Relaxed structures: P-3m1 MgI2(0001) on R3m MoS2(0001)

4 cells of MgI2(0001) on 7 of MoS2(0001), with [1-210] along [41-50]; the film is strained by +1.2% and +1.2% in the plane and −0.4% along its normal. The learned potential PET-MAD placed the film on the substrate, for up to three pairs of terminations. DFT then relaxed up to 6 Å on each side of the interface, with the rest of the substrate held and the rest of the film rigid, and the same atoms of each slab alone.

The interface (24 I, 12 Mg, 28 Mo and 56 S atoms), relaxed in r2SCAN+rVV10:
120
Lattice="-1.5888 8.2555 0 -6.3551 -5.5037 0 0 0 56" pbc="T T F"
S -6.357 -1.825 6.965
S -3.18 -1.825 6.965
S -4.768 0.927 6.965
S -1.591 0.926 6.965
S -6.357 3.678 6.965
S -3.18 3.678 6.965
S -1.591 6.43 6.965
Mo -4.769 -2.743 8.52
Mo -6.358 0.008 8.52
Mo -3.18 0.008 8.52
Mo -0.003 0.009 8.52
Mo -4.769 2.76 8.52
Mo -1.591 2.76 8.52
Mo -3.18 5.512 8.52
S -6.357 -1.824 10.073
S -3.18 -1.824 10.073
S -4.768 0.928 10.073
S -1.591 0.928 10.073
S -6.357 3.679 10.073
S -3.179 3.679 10.073
S -1.591 6.431 10.073
S -4.766 -2.752 13.108
S -6.355 0 13.108
S -3.178 0 13.108
S 0 0 13.108
S -4.766 2.752 13.108
S -1.589 2.752 13.108
S -3.178 5.504 13.108
Mo -6.355 -3.669 14.663
Mo -4.766 -0.917 14.663
Mo -1.589 -0.917 14.663
Mo -6.355 1.835 14.663
Mo -3.178 1.835 14.663
Mo -4.766 4.586 14.663
Mo -1.589 4.586 14.663
S -4.766 -2.752 16.218
S -6.355 0 16.218
S -3.178 0 16.218
S 0 0 16.218
S -4.766 2.752 16.218
S -1.589 2.752 16.218
S -3.178 5.504 16.218
S -6.355 -3.669 19.311
S -4.766 -0.917 19.311
S -1.589 -0.917 19.311
S -6.355 1.835 19.311
S -3.178 1.835 19.311
S -4.766 4.586 19.311
S -1.589 4.586 19.311
Mo -6.355 -1.835 20.865
Mo -3.178 -1.835 20.865
Mo -4.766 0.917 20.865
Mo -1.589 0.917 20.865
Mo -6.355 3.669 20.865
Mo -3.178 3.669 20.865
Mo -1.589 6.421 20.865
S -6.355 -3.669 22.42
S -4.766 -0.917 22.42
S -1.589 -0.917 22.42
S -6.355 1.835 22.42
S -3.178 1.835 22.42
S -4.766 4.586 22.42
S -1.589 4.586 22.42
S -6.356 -1.844 25.462
S -3.173 -1.845 25.468
S -4.765 0.905 25.47
S -1.589 0.902 25.462
S -6.351 3.658 25.462
S -3.18 3.66 25.468
S -1.588 6.405 25.468
Mo -4.766 -2.762 27.013
Mo -6.354 -0.013 27.02
Mo -3.176 -0.013 27.021
Mo -7.94 2.738 27.013
Mo -4.765 2.74 27.021
Mo -1.589 2.737 27.013
Mo -3.176 5.491 27.026
S -6.36 -1.852 28.563
S -3.18 -1.845 28.578
S -4.765 0.905 28.579
S -1.579 0.902 28.562
S -6.355 3.665 28.563
S -3.175 3.652 28.577
S -1.584 6.412 28.577
I -3.16 5.472 32.136
I -5.525 -1.401 32.155
I -2.377 1.356 32.156
I -6.339 2.703 32.155
Mg -3.951 -3.246 33.796
Mg -0.78 -0.494 33.795
Mg -4.747 0.885 33.815
Mg -1.57 3.64 33.795
I -6.338 -3.705 35.444
I -3.154 -0.953 35.453
I -7.134 0.418 35.452
I -3.957 3.182 35.453
I -5.536 -1.417 38.969
I -2.358 1.335 38.969
I -6.33 2.711 38.969
I -3.152 5.463 38.969
Mg -3.948 -3.251 40.62
Mg -0.77 -0.499 40.62
Mg -4.742 0.877 40.62
Mg -1.564 3.629 40.62
I -6.331 -3.711 42.27
I -3.153 -0.959 42.27
I -7.125 0.417 42.27
I -3.948 3.169 42.27
I -5.534 -1.424 45.789
I -2.356 1.328 45.789
I -6.328 2.704 45.789
I -3.151 5.456 45.789
Mg -3.945 -3.259 47.434
Mg -0.767 -0.507 47.434
Mg -4.739 0.869 47.434
Mg -1.562 3.62 47.434
I -6.329 -3.716 49.071
I -3.151 -0.964 49.071
I -7.123 0.412 49.071
I -3.945 3.164 49.071

The strained slab of P-3m1 MgI2(0001) alone (24 I and 12 Mg atoms), relaxed in r2SCAN+rVV10:
36
Lattice="-1.5888 8.2555 0 -6.3551 -5.5037 0 0 0 30.24" pbc="T T F"
I -5.536 -1.422 6.672
I -2.359 1.33 6.671
I -6.333 2.707 6.669
I -3.154 5.457 6.673
Mg -3.949 -3.256 8.314
Mg -0.769 -0.503 8.312
Mg -4.742 0.874 8.312
Mg -1.563 3.625 8.312
I -6.33 -3.715 9.958
I -3.153 -0.962 9.958
I -7.125 0.413 9.958
I -3.945 3.165 9.958
I -5.534 -1.421 13.469
I -2.357 1.331 13.469
I -6.329 2.707 13.469
I -3.151 5.459 13.469
Mg -3.946 -3.255 15.121
Mg -0.769 -0.503 15.121
Mg -4.741 0.872 15.121
Mg -1.563 3.624 15.121
I -6.33 -3.715 16.771
I -3.152 -0.963 16.771
I -7.124 0.413 16.771
I -3.946 3.165 16.771
I -5.533 -1.428 20.289
I -2.355 1.324 20.289
I -6.327 2.7 20.289
I -3.15 5.452 20.289
Mg -3.944 -3.263 21.934
Mg -0.766 -0.511 21.934
Mg -4.738 0.864 21.934
Mg -1.56 3.616 21.934
I -6.327 -3.72 23.571
I -3.15 -0.969 23.571
I -7.122 0.407 23.571
I -3.944 3.159 23.571
